Relaxed structures: Fm-3m Au(111) on P-3m1 SrMg2Sb2(0001)

19 cells of Au(111) on 7 of SrMg2Sb2(0001), with [5-3-2] along [5-4-10]; the film is strained by −1.6% and −1.6% in the plane and +2.2% along its normal. The learned potential PET-MAD placed the film on the substrate, for up to three pairs of terminations. DFT then relaxed up to 6 Å on each side of the interface, with the rest of the substrate held and the rest of the film rigid, and the same atoms of each slab alone.

The interface (Au95Mg42Sb42Sr21), relaxed in r2SCAN+rVV10:
200
Lattice="-2.3568 12.2463 0 -9.4272 -8.1642 0 0 0 48" pbc="T T F"
Mg -9.431 -2.718 7.458
Mg -4.717 -2.718 7.458
Mg -7.074 1.365 7.458
Mg -2.361 1.365 7.458
Mg -9.431 5.447 7.458
Mg -4.717 5.447 7.458
Mg -2.361 9.529 7.458
Sb -9.429 -5.441 8.013
Sb -7.072 -1.359 8.013
Sb -2.359 -1.359 8.013
Sb -9.429 2.724 8.013
Sb -4.715 2.724 8.013
Sb -7.072 6.806 8.013
Sb -2.359 6.806 8.013
Sr -9.425 -8.162 10.12
Sr -7.068 -4.08 10.12
Sr -9.425 0.002 10.12
Sr -4.711 0.002 10.12
Sr -7.068 4.084 10.12
Sr -2.354 4.084 10.12
Sr -4.711 8.166 10.12
Sb -9.427 -2.721 12.111
Sb -4.714 -2.721 12.111
Sb -7.07 1.361 12.111
Sb -2.357 1.361 12.111
Sb -9.427 5.443 12.111
Sb -4.714 5.443 12.111
Sb -2.357 9.525 12.111
Mg -9.427 -5.443 13.008
Mg -7.07 -1.361 13.008
Mg -2.357 -1.361 13.008
Mg -9.427 2.721 13.008
Mg -4.714 2.721 13.008
Mg -7.07 6.803 13.008
Mg -2.357 6.803 13.008
Mg -9.427 -2.721 15.011
Mg -4.714 -2.721 15.011
Mg -7.07 1.361 15.011
Mg -2.357 1.361 15.011
Mg -9.427 5.443 15.011
Mg -4.714 5.443 15.011
Mg -2.357 9.525 15.011
Sb -9.427 -5.443 15.908
Sb -7.07 -1.361 15.908
Sb -2.357 -1.361 15.908
Sb -9.427 2.721 15.908
Sb -4.714 2.721 15.908
Sb -7.07 6.803 15.908
Sb -2.357 6.803 15.908
Sr -7.07 -4.082 17.922
Sr -9.427 0 17.922
Sr -4.714 0 17.922
Sr 0 0 17.922
Sr -7.07 4.082 17.922
Sr -2.357 4.082 17.922
Sr -4.714 8.164 17.922
Sb -9.427 -2.721 19.935
Sb -4.714 -2.721 19.935
Sb -7.07 1.361 19.935
Sb -2.357 1.361 19.935
Sb -9.427 5.443 19.935
Sb -4.714 5.443 19.935
Sb -2.357 9.525 19.935
Mg -9.427 -5.443 20.832
Mg -7.07 -1.361 20.832
Mg -2.357 -1.361 20.832
Mg -9.427 2.721 20.832
Mg -4.714 2.721 20.832
Mg -7.07 6.803 20.832
Mg -2.357 6.803 20.832
Mg -9.427 -2.721 22.835
Mg -4.714 -2.721 22.835
Mg -7.07 1.361 22.835
Mg -2.357 1.361 22.835
Mg -9.427 5.443 22.835
Mg -4.714 5.443 22.835
Mg -2.357 9.525 22.835
Sb -9.427 -5.443 23.732
Sb -7.07 -1.361 23.732
Sb -2.357 -1.361 23.732
Sb -9.427 2.721 23.732
Sb -4.714 2.721 23.732
Sb -7.07 6.803 23.732
Sb -2.357 6.803 23.732
Sr -7.067 -4.08 25.693
Sr -9.399 -0.004 25.676
Sr -4.714 0.016 25.747
Sr -0.017 0.026 25.678
Sr -7.049 4.078 25.745
Sr -4.731 8.133 25.696
Sr -2.376 4.068 25.752
Sb -2.352 9.523 27.5
Sb -9.421 -2.735 27.66
Sb -4.727 -2.71 27.699
Sb -9.422 5.452 27.65
Sb -2.339 1.312 27.813
Sb -7.132 1.376 27.794
Sb -4.681 5.472 27.879
Mg -9.396 -5.433 28.502
Mg -2.318 -1.503 28.525
Mg -7.083 -1.376 28.507
Mg -4.726 2.69 28.546
Mg -9.557 2.778 28.508
Mg -7.115 6.824 28.515
Mg -2.233 6.894 28.524
Au -2.401 9.616 30.329
Au -10.343 -3.258 30.38
Au -4.867 -1.581 30.418
Au -8.515 5.071 30.406
Au -7.021 0.397 30.583
Au -1.573 2.062 30.588
Au -3.639 4.052 30.702
Au -5.733 5.957 30.661
Au -9.753 -0.486 30.76
Au -4.278 1.212 30.807
Au -6.392 3.162 30.765
Au -11.216 4.229 30.753
Au -5.125 8.777 30.76
Au -8.235 -5.212 30.898
Au -5.524 -4.357 30.87
Au -7.625 -2.431 30.899
Au -2.142 -0.694 30.983
Au -9.119 2.287 31.003
Au -3.038 6.849 30.989
Au -2.033 3.683 33.038
Au -5.423 -0.013 33.103
Au -6.924 4.761 33.092
Au -9.424 -6.437 33.192
Au -6.642 -5.574 33.24
Au -8.774 -3.633 33.241
Au -6.023 -2.772 33.237
Au -3.354 -1.913 33.219
Au -8.135 -0.799 33.188
Au -10.287 1.065 33.227
Au -4.782 2.826 33.202
Au -9.614 3.936 33.226
Au -1.411 6.423 33.233
Au -6.25 7.517 33.193
Au -3.56 8.445 33.225
Au -2.88 11.176 33.225
Au -2.694 0.908 33.263
Au -7.48 1.949 33.263
Au -4.183 5.584 33.255
Au -9.876 -4.829 35.612
Au -7.147 -3.97 35.612
Au -4.418 -3.11 35.612
Au -9.255 -2.036 35.612
Au -6.527 -1.177 35.612
Au -3.798 -0.317 35.612
Au -1.069 0.542 35.612
Au -8.635 0.757 35.612
Au -5.906 1.616 35.612
Au -3.177 2.476 35.612
Au -10.744 2.691 35.612
Au -8.015 3.55 35.612
Au -5.286 4.409 35.612
Au -2.557 5.269 35.612
Au -10.124 5.484 35.612
Au -7.395 6.343 35.612
Au -4.666 7.202 35.612
Au -1.937 8.062 35.612
Au -4.046 9.995 35.612
Au -8.262 -5.193 38.042
Au -5.533 -4.334 38.042
Au -7.642 -2.4 38.042
Au -4.913 -1.541 38.042
Au -2.184 -0.682 38.042
Au -9.751 -0.467 38.042
Au -7.022 0.393 38.042
Au -4.293 1.252 38.042
Au -1.564 2.111 38.042
Au -9.13 2.326 38.042
Au -6.401 3.186 38.042
Au -3.672 4.045 38.042
Au -11.239 4.26 38.042
Au -0.944 4.904 38.042
Au -8.51 5.119 38.042
Au -5.781 5.979 38.042
Au -3.052 6.838 38.042
Au -5.161 8.772 38.042
Au -2.432 9.631 38.042
Au -9.377 -6.411 40.533
Au -6.648 -5.551 40.533
Au -8.756 -3.618 40.533
Au -6.027 -2.758 40.533
Au -3.299 -1.899 40.533
Au -8.136 -0.825 40.533
Au -5.407 0.035 40.533
Au -2.678 0.894 40.533
Au -10.245 1.109 40.533
Au -7.516 1.968 40.533
Au -4.787 2.828 40.533
Au -2.058 3.687 40.533
Au -9.625 3.902 40.533
Au -6.896 4.761 40.533
Au -4.167 5.621 40.533
Au -1.438 6.48 40.533
Au -6.276 7.554 40.533
Au -3.547 8.414 40.533
Au -2.926 11.207 40.533

The strained slab of Fm-3m Au(111) alone (Au95), relaxed in r2SCAN+rVV10:
95
Lattice="-2.3568 12.2463 0 -9.4272 -8.1642 0 0 0 23.04" pbc="T T F"
Au -8.251 -5.24 6.67
Au -5.522 -4.38 6.67
Au -10.359 -3.306 6.67
Au -7.63 -2.447 6.67
Au -4.902 -1.588 6.671
Au -2.173 -0.728 6.671
Au -9.739 -0.513 6.67
Au -7.01 0.346 6.671
Au -4.281 1.206 6.671
Au -1.552 2.065 6.671
Au -9.119 2.28 6.671
Au -6.39 3.139 6.671
Au -3.661 3.999 6.671
Au -11.228 4.214 6.67
Au -8.499 5.073 6.671
Au -5.77 5.932 6.671
Au -3.041 6.792 6.67
Au -5.15 8.725 6.671
Au -2.421 9.585 6.671
Au -9.38 -6.46 9.123
Au -6.651 -5.6 9.123
Au -8.76 -3.667 9.123
Au -6.031 -2.807 9.123
Au -3.302 -1.948 9.123
Au -8.14 -0.874 9.123
Au -5.411 -0.015 9.123
Au -2.682 0.845 9.123
Au -10.249 1.059 9.123
Au -7.52 1.919 9.123
Au -4.791 2.778 9.123
Au -2.062 3.638 9.123
Au -9.629 3.853 9.123
Au -6.9 4.712 9.123
Au -4.171 5.571 9.123
Au -1.442 6.431 9.123
Au -6.279 7.505 9.123
Au -3.55 8.364 9.123
Au -2.93 11.157 9.123
Au -9.863 -4.864 11.523
Au -7.134 -4.005 11.523
Au -4.405 -3.145 11.523
Au -9.243 -2.071 11.523
Au -6.514 -1.212 11.523
Au -3.785 -0.352 11.523
Au -1.056 0.507 11.523
Au -8.623 0.722 11.523
Au -5.894 1.581 11.523
Au -3.165 2.441 11.523
Au -10.731 2.656 11.523
Au -8.002 3.515 11.523
Au -5.273 4.374 11.523
Au -2.545 5.234 11.523
Au -10.111 5.449 11.523
Au -7.382 6.308 11.523
Au -4.653 7.168 11.523
Au -1.924 8.027 11.523
Au -4.033 9.96 11.523
Au -8.249 -5.228 13.953
Au -5.52 -4.369 13.953
Au -10.358 -3.295 13.953
Au -7.629 -2.435 13.953
Au -4.9 -1.576 13.953
Au -2.171 -0.716 13.953
Au -9.738 -0.502 13.953
Au -7.009 0.358 13.953
Au -4.28 1.217 13.953
Au -1.551 2.077 13.953
Au -9.118 2.291 13.953
Au -6.389 3.151 13.953
Au -3.66 4.01 13.953
Au -11.226 4.225 13.953
Au -8.497 5.084 13.953
Au -5.768 5.944 13.953
Au -3.039 6.803 13.953
Au -5.148 8.737 13.953
Au -2.419 9.596 13.953
Au -9.364 -6.446 16.445
Au -6.635 -5.586 16.445
Au -8.744 -3.653 16.445
Au -6.015 -2.793 16.445
Au -3.286 -1.934 16.445
Au -8.123 -0.86 16.445
Au -5.394 0 16.445
Au -2.666 0.859 16.445
Au -10.232 1.074 16.445
Au -7.503 1.933 16.445
Au -4.774 2.793 16.445
Au -2.045 3.652 16.445
Au -9.612 3.867 16.445
Au -6.883 4.726 16.445
Au -4.154 5.586 16.445
Au -1.425 6.445 16.445
Au -6.263 7.519 16.445
Au -3.534 8.379 16.445
Au -2.914 11.172 16.445
